Relaxed structures from a DFT study of N on O's site in a stack of amorphous HfO2 between W(110) electrodes with 6.2 more O per nm²

They can include metastable forms and reference structures, such as a clean host or a free molecule. Learned potentials proposed many of the starting structures, and made any amorphous part.

A periodic cell (Hf52NO117W80), relaxed in r2SCAN:
250
Lattice="10.3903 0 0 -0.9665 10.9352 0 -1.0394 0.0606 28.8357" pbc="T T T"
W 0.077 2.044 0.046
W 7.839 2.581 0.031
W 5.122 3.389 0.006
W 7.639 5.386 0.009
W 7.093 10.835 0.033
W 2.487 4.07 0.066
W -0.157 4.82 0.331
W 0.815 8.545 2.146
W 3.215 10.6 2.139
W 1.528 0.334 2.187
W 9.276 1.01 2.235
W 6.594 1.693 2.235
W 3.947 2.378 2.174
W 6.387 4.416 2.223
W 3.723 5.108 2.228
W 8.766 6.524 2.235
W 6.135 7.161 2.174
W 3.487 7.87 2.176
W 8.547 9.208 2.175
W 5.895 9.892 2.159
W 1.311 3.036 2.253
W 9.017 3.724 2.288
W 1.072 5.831 2.272
W 5.375 0.692 4.43
W 4.916 6.163 4.435
W 7.339 8.209 4.442
W 4.66 8.906 4.415
W 2.006 9.578 4.443
W -0.645 10.253 4.444
W 2.725 1.36 4.462
W 0.069 2.046 4.497
W 7.803 2.733 4.476
W 5.137 3.421 4.467
W 2.49 4.101 4.463
W -0.177 4.782 4.473
W 7.555 5.469 4.467
W 2.263 6.851 4.457
W -0.41 7.523 4.461
W 7.084 10.934 4.454
W 3.484 7.87 6.647
W 5.894 9.881 6.642
W 9.274 1 6.723
W 6.589 1.692 6.667
W 3.904 2.392 6.703
W 8.998 3.777 6.75
W 6.354 4.426 6.706
W 3.713 5.1 6.694
W 1.002 5.791 6.66
W 6.129 7.168 6.674
W 0.79 8.58 6.664
W 8.533 9.2 6.71
W 3.203 10.595 6.712
W 1.528 0.33 6.762
W 1.265 3.069 6.752
W 8.778 6.482 6.763
W 2.191 6.863 8.608
W 5.434 0.695 8.728
W 4.932 6.136 8.842
W 7.109 10.921 8.838
W 7.842 2.719 8.871
W 5.203 3.259 8.936
W 2.487 4.122 8.89
W -0.301 7.43 8.903
W 7.345 8.154 8.945
W 4.771 8.776 8.914
W -0.503 10.208 8.943
W 0.159 2.105 9.014
W 7.498 5.474 9.047
W 2.116 9.564 9.016
W 2.764 1.369 9.144
W -0.115 4.742 9.2
O 3.217 5.845 10.128
O 7.974 9.691 10.242
O 5.38 10.398 10.175
N 1.009 0.788 10.262
O 8.379 1.356 10.447
O 3.538 3.18 10.377
O 8.216 4.09 10.402
O 5.703 4.866 10.377
O 7.896 6.912 10.536
O 3.441 8.665 10.555
O 0.285 3.338 10.737
O 3.356 0.118 10.799
O 0.087 6.291 10.765
Hf 1.78 7.582 11.396
Hf 6.849 2.821 11.564
Hf 4.087 4.903 11.834
O 0.05 8.61 11.823
Hf 3.961 10.354 11.919
Hf 0.614 10.576 11.929
Hf 7.056 10.598 11.906
O 6.314 0.959 12.125
Hf 9.098 7.182 12.191
O -0.435 0.191 12.464
Hf 0.026 2.368 12.481
O 5.543 9.186 12.468
O 2.597 6.193 12.603
O 8.372 2.526 12.85
O 5.544 3.647 12.824
O 2.397 9.167 12.764
O 1.859 1.511 12.903
O 7.973 8.832 12.904
O 5.171 6.122 13.172
O 3.083 3.85 13.27
O 0.081 6.459 13.555
O 0.072 3.977 13.74
O 7.856 6.397 13.69
O 4.292 0.332 13.768
Hf 6.233 7.795 13.769
O 0.341 9.881 14.128
O 7.811 0.108 14.198
Hf 1.72 5.176 14.175
Hf 3.274 2.057 14.281
Hf 8.797 10.18 14.528
O -0.317 1.424 14.558
Hf 5.484 4.723 14.696
Hf 2.25 9.736 14.749
Hf 8.131 2.148 14.875
O 7.385 4.052 14.874
Hf 9.195 5.466 14.945
O 4.599 8.663 14.94
O 7.235 8.824 15.306
O 4.764 2.928 15.491
O 2.014 3.207 15.536
O 3.546 5.469 15.493
O 2.386 0.709 15.679
O 5.892 6.571 15.791
O 2.237 7.957 15.797
Hf 5.628 10.223 15.841
O 0.708 5.54 15.92
O -1.002 7.516 15.997
O 6.781 1.319 16.181
O 9.298 2.99 16.336
Hf 0.63 1.821 16.36
O 3.567 10.414 16.424
O -1.507 10.848 16.482
Hf 4 7.3 16.598
O 8.274 5.492 16.837
Hf 7.52 7.445 16.931
Hf 2.815 4.269 17.244
Hf 0.72 7.335 17.165
Hf 5.502 2.36 17.43
O 0.692 9.468 17.359
O 6.212 9.193 17.452
Hf 2.049 10.969 17.647
O 4.897 4.381 17.689
O 2.641 6.262 17.703
O 0.885 3.346 17.795
O 3.509 2.073 17.927
Hf 9.269 4.181 18.051
O 7.331 3.193 18.159
O 1.111 0.929 18.296
O 0.035 5.778 18.44
Hf -1.091 10.161 18.446
O 8.682 8.178 18.549
O 5.837 0.597 18.626
O 4.111 8.421 18.594
O 6.533 6.721 18.681
O 8.464 0.041 19.033
O 1.261 7.786 19.174
O 2.483 4.291 19.31
Hf 6.182 4.781 19.31
Hf 5.747 9.733 19.409
O 2.322 10.662 19.566
Hf 7.743 1.865 19.733
O -0.769 2.65 19.686
Hf 1.433 2.564 19.733
O 8.184 5.091 19.698
O 5.647 2.778 19.809
Hf 1.276 5.806 20.025
Hf 2.767 8.542 20.13
Hf 8.065 7.088 20.2
O -0.584 9.92 20.348
Hf 4.686 1.093 20.407
O 6.646 8.534 20.825
O 3.078 2.215 20.942
O 4.21 9.883 20.875
O 6.879 0.599 20.994
O 2.841 6.63 21.045
O -0.407 6.764 21.007
O 0.81 4.089 21.175
O 5.947 5.298 21.179
O 0.818 1.449 21.606
O 7.774 2.925 21.622
O 1.795 9.202 21.856
Hf 0.105 10.271 22.087
Hf -0.62 3.003 22.211
O 7.742 6.911 22.441
O 4.85 1.124 22.476
O 4.1 8.109 22.814
Hf 6.9 1.36 22.946
Hf 2.425 2.299 22.944
Hf 6.974 4.899 22.888
Hf 6.099 8.147 22.919
Hf 3.466 10.056 22.892
O 9.111 4.799 23.049
Hf 3.298 6.189 23.04
Hf -0.579 6.763 23.012
O 2.636 0.245 23.25
O 8.922 1.303 23.231
O -0.918 8.911 23.182
O 5.701 10.149 23.346
O 3.005 4.213 23.443
O 1.388 6.735 23.506
O 5.395 6.146 23.566
O 6.28 3.204 23.687
O 0.601 2.651 23.866
O 3.622 10.165 24.92
O 0.786 0.131 24.988
O 3.011 2.082 24.985
O 6.191 8.185 25
O 6.753 1.181 25.118
Hf -0.767 1.424 25.147
O 7.23 5.312 25.146
O -0.873 7.032 25.064
O 3.322 6.381 25.213
O 1.074 8.983 25.187
Hf -0.998 9.172 25.297
O 7.81 10.456 25.257
Hf 1.819 10.978 25.394
O 8.673 3.17 25.479
Hf 2.788 4.039 25.639
O 0.933 4.973 25.566
O 4.804 4.344 25.722
Hf 1.408 7.028 25.73
Hf 5.756 10.146 25.654
Hf 6.492 3.153 25.759
Hf 5.449 6.344 25.826
Hf -1.213 5.095 26.179
O -0.093 1.052 27.347
O 0.031 6.666 27.284
O 2.781 0.206 27.393
O 2.425 3.018 27.449
O 7.246 4.13 27.392
O 4.731 7.67 27.351
O -0.679 9.147 27.38
O 4.553 10.441 27.421
O 5.216 2.33 27.465
O 2.085 8.283 27.459
O 6.97 9.687 27.48
O -0.325 3.82 27.65
W 1.683 1.351 28.737
W -1.292 7.519 28.746
W 6.428 8.035 28.731
W 3.704 8.839 28.72
W 1.047 9.553 28.746
W -1.68 10.359 28.733
W 4.418 0.659 28.757
W 4.074 6.088 28.811
W 1.423 6.767 28.828

A periodic cell (Hf52NO117W80), relaxed in r2SCAN:
250
Lattice="10.3903 0 0 -0.9665 10.9352 0 -1.0394 0.0606 28.8357" pbc="T T T"
W 0.06 2.012 0.03
W 7.819 2.548 0.018
W 7.609 5.357 0.005
W 7.076 10.808 0.02
W 2.464 4.036 0.055
W -0.184 4.783 0.308
W 0.79 8.503 2.129
W 5.871 9.858 2.145
W 3.192 10.566 2.123
W 1.508 0.3 2.171
W 9.253 0.973 2.22
W 6.574 1.659 2.218
W 3.928 2.344 2.166
W 1.287 2.998 2.239
W 6.362 4.38 2.212
W 3.699 5.073 2.218
W 8.743 6.481 2.222
W 6.108 7.126 2.157
W 3.464 7.833 2.165
W 8.525 9.171 2.154
W 8.997 3.689 2.272
W 1.046 5.79 2.255
W 5.355 0.653 4.415
W 2.703 1.324 4.447
W 7.53 5.424 4.447
W 4.887 6.124 4.424
W 2.231 6.809 4.445
W -0.438 7.474 4.435
W 7.298 8.166 4.411
W 4.627 8.865 4.393
W 1.983 9.534 4.421
W -0.678 10.205 4.409
W 7.056 10.898 4.433
W 0.048 2.011 4.476
W 7.782 2.69 4.463
W 5.117 3.382 4.453
W 2.469 4.067 4.455
W -0.194 4.732 4.465
W 3.439 7.827 6.643
W 0.73 8.516 6.639
W 8.469 9.134 6.642
W 5.834 9.841 6.634
W 1.497 0.288 6.687
W 9.251 0.943 6.703
W 6.576 1.667 6.653
W 3.894 2.374 6.696
W 8.998 3.717 6.747
W 6.341 4.39 6.695
W 3.694 5.064 6.693
W 0.969 5.755 6.666
W 8.742 6.421 6.733
W 6.084 7.129 6.652
W 3.156 10.56 6.679
W 1.265 3.003 6.758
W 2.148 6.827 8.608
W 5.397 0.681 8.712
W 1.887 9.591 8.813
W -0.755 10.001 8.821
W 7.068 10.895 8.833
W 0.302 1.919 8.94
W 7.878 2.659 8.874
W 5.285 3.308 8.948
W 2.5 4.132 8.882
W 4.918 6.153 8.861
W -0.424 7.292 8.948
W 7.264 8.112 8.897
W 4.658 8.772 8.903
W 7.492 5.406 9.024
W 2.971 1.451 9.247
W -0.125 4.552 9.222
N 1.36 0.253 9.99
O 5.313 10.41 10.144
O 3.194 5.849 10.164
O 7.908 9.648 10.244
O 3.582 3.223 10.365
O 8.338 4.072 10.37
O 5.766 4.872 10.408
O 8.127 6.938 10.39
O 8.306 1.322 10.472
O 3.253 8.903 10.508
O 0.342 3.092 10.743
O 0.182 6.266 10.808
O 3.474 0.624 11.22
Hf 1.837 7.61 11.395
Hf 6.868 2.831 11.566
O 0.147 8.731 11.695
Hf 4.126 4.935 11.849
Hf 3.97 10.439 11.938
Hf 7.106 10.648 11.908
Hf 0.735 10.7 12.031
O 6.36 0.987 12.161
Hf 9.206 7.275 12.163
O -0.36 0.299 12.402
O 5.604 9.216 12.455
Hf 0.017 2.476 12.599
O 2.69 6.285 12.644
O 5.55 3.647 12.847
O 2.419 9.243 12.793
O 8.372 2.6 12.888
O 8.063 8.904 12.909
O 1.823 1.605 12.999
O 5.244 6.144 13.171
O 3.084 3.909 13.275
O 0.172 6.607 13.547
O 7.932 6.459 13.615
Hf 6.284 7.842 13.746
O 0.067 4.119 13.791
O 4.356 0.365 13.882
O 0.364 9.928 14.143
O 7.85 0.156 14.208
Hf 1.785 5.277 14.2
Hf 3.321 2.107 14.304
Hf 8.821 10.229 14.546
O -0.32 1.477 14.587
Hf 5.519 4.768 14.711
Hf 2.281 9.772 14.791
Hf 8.123 2.199 14.915
O 7.419 4.122 14.892
Hf 9.238 5.577 14.934
O 4.626 8.687 14.926
O 7.258 8.864 15.3
O 4.784 2.987 15.521
O 3.577 5.52 15.501
O 2.039 3.25 15.552
O 2.422 0.752 15.705
O 5.929 6.607 15.798
O 2.265 7.979 15.807
Hf 5.634 10.251 15.824
O 0.738 5.609 15.926
O -0.981 7.57 15.988
O 6.768 1.347 16.19
Hf 0.656 1.861 16.382
O 9.293 2.973 16.397
O 3.582 10.384 16.475
O -1.473 10.868 16.493
Hf 4.035 7.354 16.62
O 8.317 5.538 16.832
Hf 7.539 7.485 16.936
Hf 0.745 7.376 17.182
Hf 2.835 4.314 17.262
O 6.207 9.214 17.439
O 0.719 9.503 17.367
Hf 5.513 2.399 17.46
Hf 3.037 0.066 17.673
O 4.906 4.423 17.717
O 2.669 6.305 17.711
O 0.901 3.388 17.804
O 3.524 2.107 17.949
Hf 9.279 4.219 18.062
O 7.339 3.237 18.172
O 1.126 0.965 18.312
O 0.055 5.813 18.446
O 8.707 8.214 18.544
Hf -1.074 10.198 18.461
O 5.841 0.623 18.633
O 4.139 8.435 18.621
O 6.559 6.753 18.685
O 8.475 0.068 19.024
O 1.279 7.817 19.187
O 2.497 4.325 19.323
Hf 6.191 4.816 19.33
Hf 5.755 9.758 19.411
O 2.33 10.687 19.59
Hf 7.756 1.891 19.738
Hf 1.449 2.596 19.746
O -0.757 2.677 19.695
O 8.195 5.127 19.715
O 5.662 2.801 19.811
Hf 1.283 5.831 20.04
Hf 8.091 7.129 20.201
Hf 2.788 8.553 20.154
Hf 4.697 1.118 20.418
O -0.582 9.939 20.364
O 6.665 8.562 20.824
O 4.224 9.907 20.877
O 6.896 0.617 20.992
O 3.093 2.248 20.951
O 2.854 6.641 21.049
O -0.393 6.793 21.009
O 0.817 4.114 21.184
O 5.924 5.301 21.196
O 0.833 1.47 21.608
O 7.784 2.945 21.626
O 1.801 9.209 21.866
Hf 0.113 10.285 22.103
Hf -0.61 3.014 22.218
O 7.746 6.916 22.429
O 4.865 1.136 22.48
O 4.112 8.117 22.797
Hf 6.913 1.367 22.948
Hf 6.979 4.906 22.891
Hf 6.108 8.155 22.917
Hf 3.479 10.068 22.893
Hf 2.433 2.313 22.951
Hf 3.31 6.193 23.045
Hf -0.573 6.768 23.012
O 9.118 4.81 23.056
O 2.654 0.259 23.241
O 8.934 1.307 23.226
O -0.921 8.913 23.175
O 5.707 10.155 23.343
O 3.013 4.222 23.449
O 1.393 6.739 23.5
O 5.402 6.156 23.572
O 6.284 3.209 23.683
O 0.607 2.662 23.872
O 0.788 0.129 24.949
O 3.623 10.164 24.917
O 3.015 2.085 24.987
O 6.195 8.19 24.996
O 6.747 1.181 25.111
Hf -0.762 1.425 25.15
O 7.234 5.313 25.144
O -0.873 7.037 25.057
O 3.323 6.389 25.209
O 1.072 8.986 25.181
Hf -1.001 9.175 25.286
O 7.81 10.463 25.258
Hf 1.819 10.978 25.385
O 8.665 3.165 25.466
O 0.932 4.971 25.554
Hf 2.787 4.039 25.651
O 4.805 4.347 25.713
Hf 1.404 7.027 25.723
Hf 5.755 10.146 25.652
Hf 6.484 3.148 25.754
Hf 5.451 6.343 25.822
Hf -1.209 5.087 26.163
O -0.099 1.027 27.328
O 0.019 6.639 27.271
O 4.714 7.65 27.342
O 2.762 0.176 27.383
O 5.199 2.312 27.449
O 2.403 2.99 27.437
O 7.239 4.109 27.393
O 2.067 8.259 27.448
O -0.695 9.119 27.366
O 4.537 10.418 27.412
O 6.954 9.659 27.466
O -0.334 3.792 27.632
W 4.4 0.633 28.748
W 1.66 1.317 28.724
W -1.312 7.482 28.729
W 6.41 8.005 28.717
W 3.683 8.813 28.711
W 1.024 9.521 28.735
W -1.7 10.326 28.719
W 4.055 3.416 28.832
W 4.047 6.056 28.794
W 1.402 6.735 28.815

A periodic cell (Hf52NO117W80), relaxed in r2SCAN:
250
Lattice="10.3903 0 0 -0.9665 10.9352 0 -1.0394 0.0606 28.8357" pbc="T T T"
W 0.058 2.038 0.043
W 7.82 2.571 0.02
W 5.095 3.371 0.002
W 7.071 10.828 0.03
W 2.465 4.056 0.061
W -0.179 4.81 0.328
W 0.795 8.528 2.143
W 3.195 10.593 2.14
W 1.507 0.322 2.181
W 9.25 0.998 2.232
W 6.578 1.682 2.228
W 3.93 2.365 2.172
W 1.29 3.02 2.247
W 6.365 4.396 2.215
W 3.702 5.095 2.221
W 8.743 6.506 2.23
W 6.111 7.146 2.162
W 3.467 7.858 2.175
W 8.525 9.195 2.163
W 5.874 9.881 2.16
W 8.995 3.715 2.278
W 1.052 5.814 2.268
W 5.361 0.678 4.432
W 4.892 6.149 4.424
W -0.433 7.5 4.441
W 7.302 8.191 4.425
W 4.633 8.893 4.406
W 1.99 9.561 4.434
W -0.672 10.229 4.418
W 7.059 10.921 4.447
W 2.712 1.346 4.458
W 0.051 2.034 4.484
W 7.782 2.71 4.48
W 5.123 3.41 4.45
W 2.475 4.087 4.459
W -0.191 4.755 4.467
W 7.536 5.444 4.453
W 2.238 6.834 4.451
W 3.452 7.857 6.643
W 0.746 8.544 6.649
W 8.483 9.163 6.648
W 1.51 0.31 6.688
W 9.259 0.973 6.7
W 6.585 1.688 6.679
W 3.918 2.381 6.706
W 6.346 4.41 6.695
W 3.702 5.086 6.683
W 0.975 5.777 6.662
W 8.753 6.442 6.733
W 6.095 7.152 6.654
W 5.834 9.88 6.662
W 3.182 10.593 6.729
W 1.264 3.032 6.757
W 9.011 3.735 6.76
W 2.158 6.847 8.603
W 1.887 9.604 8.84
W -0.73 10.04 8.822
W 7.082 10.915 8.839
W 5.393 0.651 8.865
W 7.901 2.671 8.89
W 2.52 4.175 8.862
W 4.916 6.168 8.851
W -0.4 7.302 8.945
W 7.293 8.116 8.879
W 4.677 8.748 8.925
W 0.305 1.909 8.952
W 5.31 3.331 8.952
W 7.502 5.41 9.023
W 2.945 1.517 9.098
W -0.114 4.569 9.233
N 1.489 0.241 10.031
O 3.184 5.874 10.174
O 7.971 9.662 10.221
O 5.448 10.344 10.182
O 3.605 3.245 10.342
O 8.341 4.084 10.39
O 5.772 4.91 10.38
O 8.102 6.931 10.396
O 8.338 1.324 10.488
O 3.321 8.846 10.529
O 4.062 0.673 10.656
O 0.348 3.082 10.748
O 0.173 6.211 10.795
Hf 1.842 7.581 11.366
Hf 6.908 2.795 11.574
O 0.092 8.625 11.693
Hf 4.125 4.913 11.819
Hf 4.009 10.42 11.935
Hf 7.105 10.583 11.898
Hf 0.604 10.565 12.025
O 6.421 0.954 12.198
Hf 9.176 7.174 12.163
O -0.357 0.217 12.401
O 5.591 9.183 12.461
Hf 0.08 2.433 12.591
O 2.7 6.284 12.647
O 2.342 9.329 12.709
O 5.548 3.623 12.812
O 1.927 1.481 12.861
O 8.439 2.564 12.873
O 8.045 8.828 12.901
O 3.052 3.865 13.22
O 5.25 6.111 13.155
O 7.922 6.392 13.642
O 0.16 6.541 13.556
O 4.366 0.353 13.824
O 0.102 4.06 13.779
Hf 6.281 7.796 13.752
O 7.881 0.097 14.202
Hf 1.804 5.249 14.185
O 0.345 9.832 14.173
Hf 3.327 2.085 14.27
O -0.266 1.408 14.559
Hf 8.813 10.149 14.582
Hf 5.539 4.734 14.688
Hf 2.281 9.767 14.769
Hf 8.157 2.142 14.883
O 7.426 4.053 14.867
Hf 9.253 5.513 14.934
O 4.617 8.671 14.901
O 7.261 8.811 15.313
O 4.807 2.931 15.457
O 2.06 3.201 15.528
O 3.586 5.481 15.473
O 2.427 0.701 15.662
O 5.929 6.58 15.77
O 2.285 7.978 15.797
Hf 5.636 10.217 15.812
O 0.767 5.561 15.922
O -0.961 7.539 16.026
O 6.784 1.304 16.154
O 9.321 2.938 16.345
Hf 0.674 1.806 16.369
O 3.589 10.399 16.45
O -1.485 10.83 16.501
Hf 4.063 7.34 16.614
O 8.311 5.493 16.8
Hf 7.548 7.44 16.956
Hf 0.78 7.343 17.178
Hf 2.812 4.301 17.252
Hf 5.5 2.345 17.393
O 6.163 9.173 17.429
O 0.708 9.459 17.386
O 4.9 4.357 17.667
O 2.707 6.298 17.685
Hf 2.058 10.962 17.678
O 0.924 3.343 17.768
O 3.523 2.071 17.927
Hf 9.305 4.173 18.02
O 7.313 3.172 18.127
O 1.127 0.922 18.292
O 0.095 5.763 18.411
Hf -1.094 10.13 18.477
O 5.849 0.642 18.645
O 6.481 6.688 18.617
O 8.604 8.173 18.623
O 4.105 8.451 18.628
O 7.491 10.962 19.021
Hf 6.222 4.748 19.248
O 1.269 7.782 19.205
O 2.455 4.322 19.315
Hf 5.735 9.744 19.41
O -0.755 2.632 19.592
O 8.227 5.065 19.573
O 2.327 10.68 19.587
Hf 7.761 1.87 19.726
Hf 1.423 2.575 19.731
O 5.665 2.833 19.89
Hf 1.223 5.817 20.066
Hf 2.776 8.535 20.177
Hf 7.931 6.999 20.281
Hf 4.69 1.126 20.417
O -0.555 9.982 20.36
O 6.581 8.528 20.833
O 3.068 2.234 20.945
O 4.203 9.918 20.882
O 6.901 0.606 20.996
O -0.486 6.743 21.007
O 6.261 5.52 21.093
O 2.825 6.613 21.065
O 0.77 4.088 21.177
O 0.805 1.491 21.631
O 7.829 2.921 21.612
O 1.782 9.225 21.869
Hf 0.105 10.316 22.112
Hf -0.609 3.023 22.287
O 4.859 1.155 22.479
O 7.747 7 22.539
O 4.063 8.135 22.802
Hf 6.919 1.376 22.938
Hf 7.001 4.955 22.948
Hf 6.063 8.174 22.93
Hf 3.46 10.091 22.898
Hf 2.429 2.327 22.957
Hf -0.587 6.826 23.024
O 9.108 4.846 23.084
Hf 3.269 6.218 23.072
O -0.906 8.951 23.194
O 2.641 0.276 23.25
O 8.931 1.309 23.265
O 5.69 10.168 23.349
O 2.987 4.24 23.444
O 5.367 6.152 23.523
O 1.37 6.775 23.521
O 6.295 3.231 23.658
O 0.612 2.678 23.916
O 3.61 10.185 24.923
O 0.778 0.152 24.974
O 3.023 2.102 24.987
O 6.128 8.196 25.012
O 6.73 1.196 25.107
O 7.212 5.347 25.139
O -0.884 7.062 25.077
Hf -0.78 1.434 25.197
O 3.304 6.401 25.227
O 1.067 9.007 25.204
Hf -1.004 9.197 25.308
O 7.794 10.468 25.277
Hf 2.777 0.064 25.4
O 8.649 3.19 25.457
O 0.915 4.992 25.566
Hf 6.462 3.156 25.748
Hf 2.766 4.052 25.661
O 4.788 4.354 25.696
Hf 1.385 7.047 25.749
Hf 5.736 10.161 25.667
Hf 5.42 6.353 25.851
Hf -1.229 5.105 26.18
O -0.104 1.051 27.339
O 0.004 6.658 27.292
O 2.761 0.197 27.394
O 2.394 3.002 27.439
O 7.219 4.125 27.374
O 4.698 7.669 27.36
O -0.695 9.145 27.384
O 4.53 10.438 27.422
O 5.195 2.328 27.452
O 2.06 8.276 27.465
O 6.942 9.672 27.479
O -0.346 3.815 27.641
W 1.662 1.341 28.735
W 6.405 8.023 28.728
W 3.675 8.833 28.728
W -1.701 10.349 28.739
W 4.393 0.649 28.761
W 6.577 5.437 28.831
W 4.05 6.071 28.797
W 1.4 6.754 28.83
W -1.315 7.511 28.75
W 1.02 9.544 28.75

A periodic cell (Hf52NO117W80), relaxed in r2SCAN:
250
Lattice="10.3903 0 0 -0.9665 10.9352 0 -1.0394 0.0606 28.8357" pbc="T T T"
W 0.132 1.972 0.018
W 7.899 2.512 0.016
W 2.531 3.996 0.045
W 7.682 5.322 0.01
W 7.147 10.765 0.015
W -0.108 4.737 0.303
W 0.872 8.465 2.12
W 5.958 9.814 2.142
W 3.279 10.524 2.113
W 1.589 0.259 2.167
W 9.335 0.928 2.218
W 6.662 1.613 2.212
W 4.011 2.301 2.153
W 1.37 2.954 2.232
W 6.45 4.336 2.209
W 3.785 5.03 2.21
W 1.128 5.75 2.248
W 8.825 6.441 2.218
W 6.194 7.086 2.162
W 3.546 7.793 2.154
W 8.606 9.129 2.155
W 9.083 3.645 2.272
W 5.453 0.598 4.399
W 2.791 1.275 4.445
W 5.202 3.328 4.445
W 2.561 4.018 4.435
W 7.616 5.376 4.449
W 4.977 6.068 4.413
W 2.321 6.764 4.428
W -0.362 7.432 4.44
W 7.383 8.117 4.418
W 4.724 8.81 4.387
W 2.065 9.488 4.409
W -0.586 10.16 4.422
W 7.149 10.838 4.436
W 0.137 1.957 4.472
W 7.867 2.638 4.467
W -0.111 4.69 4.455
W 6.672 1.618 6.642
W 1.08 5.711 6.648
W 3.554 7.761 6.61
W 0.843 8.477 6.608
W 3.294 10.493 6.614
W 9.331 0.911 6.682
W 3.983 2.312 6.676
W 1.357 3.006 6.69
W 9.082 3.686 6.737
W 6.435 4.34 6.683
W 3.792 5.016 6.675
W 8.833 6.38 6.738
W 6.194 7.084 6.667
W 8.597 9.122 6.714
W 5.95 9.792 6.668
W 1.612 0.27 6.764
W 2.272 6.784 8.608
W 5.418 0.622 8.746
W 2.048 9.516 8.712
W 0.341 1.928 8.768
W 4.973 6.07 8.848
W 7.941 2.601 8.88
W 5.344 3.285 8.899
W 2.57 4.043 8.9
W -0.247 7.243 8.892
W 4.719 8.7 8.895
W 7.157 10.895 8.867
N 1.687 0.23 8.99
W 7.308 7.999 8.983
W -0.797 9.862 8.984
W 7.545 5.388 9.072
W -0.119 4.465 9.206
W 3.162 1.481 9.428
O 3.265 5.763 10.108
O 5.403 10.342 10.138
O 7.92 9.594 10.286
O 8.395 4.036 10.388
O 5.797 4.777 10.428
O 3.661 3.216 10.471
O 3.257 8.85 10.517
O 8.19 1.328 10.562
O 7.774 6.808 10.623
O 0.384 3.027 10.725
O 0.038 6.41 10.816
O 3.003 0.565 11.248
Hf 1.692 7.691 11.379
Hf 6.78 2.863 11.529
O -0.039 8.855 11.603
Hf 3.801 10.545 11.727
Hf 4.082 4.952 11.864
Hf 6.923 10.654 11.923
O 6.193 1.03 12.138
Hf 9.023 7.336 12.143
Hf 0.519 10.67 12.301
O 9.905 0.322 12.41
O 5.384 9.304 12.507
Hf -0.119 2.528 12.565
O 2.553 6.301 12.553
O 2.266 9.285 12.776
O 8.244 2.652 12.906
O 5.491 3.69 12.891
O 7.891 8.961 12.929
O 1.647 1.686 13.093
O 5.117 6.197 13.194
O 3.005 3.967 13.289
O 0.046 6.687 13.507
O 7.797 6.534 13.651
O 4.173 0.441 13.788
O -0.04 4.182 13.755
Hf 6.117 7.91 13.752
O 7.729 0.2 14.223
Hf 1.663 5.336 14.161
O 0.261 9.96 14.213
Hf 3.204 2.166 14.311
O -0.45 1.498 14.609
Hf 8.66 10.253 14.613
Hf 5.425 4.806 14.727
Hf 2.276 9.818 14.791
Hf 8.024 2.26 14.922
O 7.324 4.183 14.929
Hf 9.125 5.654 14.922
O 4.485 8.756 14.976
O 7.112 8.911 15.314
O 3.46 5.561 15.504
O 4.652 3.05 15.571
O 1.912 3.298 15.556
O 2.328 0.791 15.72
O 5.81 6.663 15.823
O 2.162 8.04 15.848
O 0.62 5.699 15.885
Hf 5.545 10.309 15.881
O -1.101 7.664 15.961
O 6.679 1.41 16.2
Hf 0.558 1.905 16.383
O 9.211 3.027 16.404
O 3.506 10.5 16.457
O 8.8 10.893 16.527
Hf 3.912 7.362 16.646
O 8.247 5.603 16.843
Hf 7.438 7.532 16.947
Hf 2.786 4.315 17.242
Hf 0.617 7.43 17.179
O 0.627 9.557 17.389
Hf 5.443 2.446 17.49
O 6.177 9.288 17.481
Hf 2.947 0.115 17.678
O 4.85 4.478 17.733
O 2.543 6.297 17.734
O 0.828 3.438 17.815
O 3.446 2.149 17.967
Hf 9.21 4.264 18.069
O 7.281 3.288 18.186
O 1.052 1.007 18.315
O -0.04 5.867 18.451
O 8.682 8.241 18.519
Hf -1.128 10.232 18.493
O 5.791 0.651 18.631
O 4.067 8.45 18.577
O 6.516 6.801 18.722
O 8.431 0.114 19.057
O 1.221 7.861 19.171
O 2.484 4.331 19.313
Hf 6.123 4.867 19.358
Hf 5.737 9.803 19.445
O 2.279 10.72 19.592
Hf 7.704 1.938 19.744
Hf 1.421 2.625 19.745
O -0.808 2.712 19.715
O 5.608 2.826 19.806
O 8.128 5.159 19.756
Hf 1.282 5.854 19.982
Hf 2.734 8.585 20.13
Hf 8.107 7.167 20.197
Hf 4.658 1.137 20.426
O -0.645 9.93 20.392
O 6.666 8.594 20.832
O 4.187 9.912 20.869
O 6.851 0.636 20.983
O 3.072 2.278 20.955
O 2.831 6.673 21.021
O -0.389 6.808 21.005
O 0.792 4.143 21.155
O 5.81 5.268 21.234
O 0.82 1.477 21.586
O 7.742 2.96 21.633
O 1.774 9.21 21.866
Hf 0.088 10.286 22.122
Hf -0.629 3.019 22.187
O 7.733 6.901 22.402
O 4.848 1.139 22.485
O 4.111 8.114 22.798
Hf 2.419 2.316 22.948
Hf 6.963 4.894 22.877
Hf 6.108 8.154 22.913
Hf 3.466 10.062 22.891
Hf 6.894 1.369 22.952
O 9.106 4.803 23.037
Hf 3.316 6.183 23.013
Hf -0.57 6.749 23.003
O 2.65 0.262 23.226
O 8.922 1.303 23.197
O -0.931 8.89 23.179
O 5.699 10.155 23.334
O 3.022 4.217 23.445
O 1.401 6.725 23.485
O 5.408 6.159 23.583
O 6.274 3.204 23.697
O 0.591 2.66 23.842
O 0.785 0.109 24.899
O 3.623 10.178 24.914
O 2.997 2.082 24.982
O 6.215 8.188 24.987
O 6.78 1.176 25.109
Hf -0.76 1.414 25.116
O 7.248 5.299 25.138
O -0.857 7.018 25.056
O 3.338 6.374 25.191
O 1.082 8.977 25.175
O 7.822 10.451 25.243
Hf -0.993 9.153 25.286
Hf 1.813 10.976 25.377
O 8.689 3.156 25.453
O 0.953 4.954 25.538
Hf 2.807 4.037 25.65
Hf 5.779 10.137 25.645
O 4.824 4.337 25.727
Hf 1.425 7.014 25.702
Hf 6.513 3.143 25.761
Hf 5.473 6.329 25.801
Hf -1.183 5.068 26.173
O -0.031 0.986 27.316
O 0.07 6.609 27.263
O 4.77 7.607 27.344
O 2.834 0.141 27.374
O 5.28 2.29 27.437
O 2.481 2.959 27.438
O 7.317 4.096 27.389
O 2.127 8.212 27.434
O -0.635 9.083 27.359
O 4.602 10.382 27.41
O 7.018 9.617 27.456
O -0.268 3.749 27.618
W 4.465 0.587 28.749
W 1.728 1.272 28.719
W -1.247 7.441 28.724
W 6.481 7.969 28.714
W 3.742 8.773 28.708
W 1.088 9.473 28.727
W -1.635 10.29 28.711
W 4.136 3.38 28.825
W 4.121 6.014 28.803
W 1.462 6.688 28.805
